Relaxed surfaces of Rb2NaLiCa4I12 (C2/m)

Miller indices refer to the conventional cell with roughly a = 15.8 Å, b = 9.1 Å, c = 24.3 Å, beta = 102.5°. A slab's termination, or an adsorbate's site, needn't be the most stable one. Unless it was free, the lattice is the bulk crystal's, which may come from another functional.

A (111) slab (16 Ca, 48 I, 4 Li, 4 Na and 8 Rb atoms), relaxed in r2SCAN+rVV10 with the first 34 atoms held:
80
Lattice="9.0453 0 0 -0.0536 26.2136 0 0 0 30.4699" pbc="T T F"
I 9.025 1.991 12.546
I 4.51 2.101 12.561
Li 4.507 9.162 12.827
Rb 8.952 16.044 12.929
I 2.179 13.231 13.134
I 6.783 13.184 13.127
Ca -0.023 11.077 13.681
Rb 4.429 25.002 13.985
I 2.158 8.929 14.184
I 6.848 8.921 14.195
I 2.248 22.104 14.198
I 6.709 22.145 14.176
Ca 4.475 19.957 14.663
Na 8.997 19.957 14.663
I 2.155 4.778 15.13
I 6.844 4.77 15.141
I 2.24 17.768 15.149
I 6.701 17.809 15.127
Rb 4.52 14.911 15.34
Ca 9.025 2.623 15.644
I 2.219 0.516 16.199
I 6.824 0.469 16.191
Rb -0.003 23.869 16.396
Li 4.496 4.537 16.499
I 4.493 11.598 16.765
I -0.022 11.708 16.779
Ca 2.212 9.514 17.229
Ca 6.782 9.526 17.24
I 4.501 7.364 17.734
I 9.016 7.415 17.66
I 4.419 20.541 17.73
I -0.011 20.541 17.786
Ca 2.215 18.392 18.253
Na 6.737 18.392 18.253
I 2.206 7.722 7.863
I 6.744 7.786 7.865
Ca 4.498 5.969 8.64
Li 8.981 6.631 8.808
I 2.379 3.607 8.995
I 6.716 3.686 8.989
Rb 4.623 0.76 9.178
I 4.493 14.458 9.307
I 9.003 14.502 9.426
Ca 6.72 12.548 10.122
Ca 2.254 12.571 10.136
I 4.477 10.418 10.417
I 8.909 23.593 10.415
I 9.019 10.444 10.61
I 4.516 23.63 10.563
Na 2.129 21.606 11.066
Ca 6.795 21.597 11.123
I 8.942 19.397 11.543
I -0.01 6.275 11.622
I 4.528 19.46 11.604
I 4.504 6.34 11.768
Ca 2.209 4.175 12.013
Ca 6.807 4.19 12.026
I 0.011 16.16 18.55
I 4.439 16.256 18.733
I 9.028 3.187 18.829
I 4.519 3.278 18.993
Ca 6.706 1.109 19.14
Ca 2.319 1.125 19.155
I 8.984 25.338 19.963
Rb 4.425 12.954 20.119
I 4.457 25.425 20.13
Li -0.011 6.595 20.317
I 2.333 10.025 20.37
I 6.612 10.068 20.368
Ca 4.5 7.686 20.781
Rb 8.874 21.803 21.088
I 2.099 18.912 21.392
Ca 8.955 16.632 21.522
I 6.821 18.878 21.538
I 2.232 5.947 21.661
I 6.791 5.987 21.676
Na 4.483 16.807 21.8
Rb 9.011 11.868 22.284
I 6.757 14.668 22.432
I 2.156 14.748 22.506
